Relaxed structures: R-3c AlF3(01-12) on P41212 TeO2(100)

3 cells of AlF3(01-12) on 2 of TeO2(100), with [2-1-10] along [010]; the film is strained by +1.4% and −0.4% in the plane and +0.0% along its normal. The learned potential PET-MAD placed the film on the substrate, for up to three pairs of terminations. DFT then relaxed up to 6 Å on each side of the interface, with the rest of the substrate held and the rest of the film rigid, and the same atoms of each slab alone.

The strained slab of R-3c AlF3(01-12) alone (36 Al and 108 F atoms), relaxed in r2SCAN+rVV10:
144
Lattice="4.7759 0 0 0 15.2001 0 0 0 34.56" pbc="T T F"
F 1.384 3.86 6.884
F 1.378 8.932 6.885
F 1.382 13.991 6.877
F 4.54 2.312 8.204
F 4.186 4.893 8.242
F 4.539 7.381 8.209
F 4.191 9.966 8.236
F 4.545 12.439 8.202
F 4.187 15.028 8.234
Al 0.857 3.779 8.457
Al 0.858 8.847 8.461
Al 0.858 13.912 8.453
Al 3.282 1.23 8.785
Al 3.282 6.297 8.789
Al 3.283 11.365 8.784
F 1.853 0.208 8.945
F 2.222 2.629 8.936
F 1.854 5.272 8.944
F 2.225 7.697 8.938
F 1.854 10.346 8.942
F 2.22 12.759 8.934
F 0.423 3.701 10.293
F 0.412 8.764 10.297
F 0.42 13.841 10.293
F 3.818 1.17 10.433
F 3.826 6.234 10.434
F 3.823 11.3 10.43
F 1.865 2.13 11.735
F 2.308 4.667 11.736
F 1.856 7.195 11.734
F 2.305 9.735 11.748
F 1.861 12.259 11.735
F 2.311 14.799 11.739
Al 0.88 3.614 12.049
Al 0.877 8.68 12.05
Al 0.882 13.745 12.047
Al 3.276 1.076 12.132
Al 3.271 6.145 12.13
Al 3.276 11.211 12.13
F 4.7 0.021 12.449
F 4.24 2.568 12.447
F 4.239 7.634 12.445
F 4.243 12.701 12.443
F 4.694 5.09 12.453
F 4.698 10.157 12.455
F 2.77 0.985 13.822
F 1.342 3.518 13.822
F 2.77 6.051 13.822
F 1.342 8.584 13.822
F 2.77 11.118 13.822
F 1.342 13.651 13.822
F 4.68 1.923 15.206
F 4.206 4.455 15.206
F 4.68 6.989 15.206
F 4.206 9.522 15.206
F 4.68 12.056 15.206
F 4.206 14.589 15.206
Al 3.25 0.883 15.551
Al 0.861 3.417 15.551
Al 3.25 5.95 15.551
Al 0.861 8.484 15.551
Al 3.25 11.017 15.551
Al 0.861 13.55 15.551
F 2.294 2.379 15.895
F 1.817 4.913 15.894
F 2.294 7.446 15.895
F 1.817 9.98 15.894
F 2.294 12.512 15.895
F 1.817 15.047 15.894
F 3.73 0.784 17.28
F 0.383 3.318 17.281
F 3.73 5.851 17.28
F 0.383 8.384 17.281
F 3.73 10.917 17.28
F 0.383 13.451 17.281
F 1.818 1.722 18.664
F 2.292 4.256 18.665
F 1.818 6.788 18.664
F 2.292 9.322 18.665
F 1.818 11.855 18.664
F 2.292 14.389 18.665
Al 3.249 0.683 19.009
Al 0.862 3.216 19.01
Al 3.249 5.75 19.009
Al 0.862 8.283 19.01
Al 3.249 10.817 19.009
Al 0.862 13.35 19.01
F 4.205 2.179 19.353
F 4.682 4.712 19.354
F 4.205 7.246 19.353
F 4.682 9.778 19.354
F 4.205 12.313 19.353
F 4.682 14.845 19.354
F 2.77 0.584 20.739
F 1.342 3.117 20.739
F 2.77 5.651 20.739
F 1.342 8.183 20.739
F 2.77 10.717 20.739
F 1.342 13.25 20.739
F 4.68 1.522 22.123
F 4.206 4.054 22.123
F 4.68 6.588 22.123
F 4.206 9.121 22.123
F 4.68 11.655 22.123
F 4.206 14.188 22.123
Al 0.865 3.015 22.435
Al 0.865 8.082 22.435
Al 0.865 13.148 22.435
Al 3.258 0.478 22.514
Al 3.258 5.545 22.514
Al 3.258 10.611 22.514
F 2.284 1.968 22.829
F 1.82 4.5 22.827
F 2.284 7.035 22.829
F 1.82 9.567 22.827
F 2.284 12.102 22.829
F 1.82 14.633 22.827
F 0.321 2.915 24.135
F 0.321 7.982 24.135
F 0.321 13.049 24.135
F 3.717 0.389 24.274
F 3.717 5.456 24.274
F 3.717 10.523 24.274
F 2.294 3.864 25.62
F 2.294 8.931 25.62
F 2.294 13.998 25.62
F 1.91 1.448 25.662
F 1.91 6.514 25.662
F 1.91 11.581 25.662
Al 0.856 2.853 25.781
Al 0.856 7.92 25.781
Al 0.856 12.986 25.781
Al 3.283 0.3 26.125
Al 3.283 5.366 26.125
Al 3.283 10.433 26.125
F 4.743 4.266 26.33
F 4.743 9.332 26.33
F 4.743 14.399 26.33
F 4.365 1.782 26.375
F 4.365 6.849 26.375
F 4.365 11.915 26.375
F 2.758 0.187 27.707
F 2.758 5.254 27.707
F 2.758 10.32 27.707
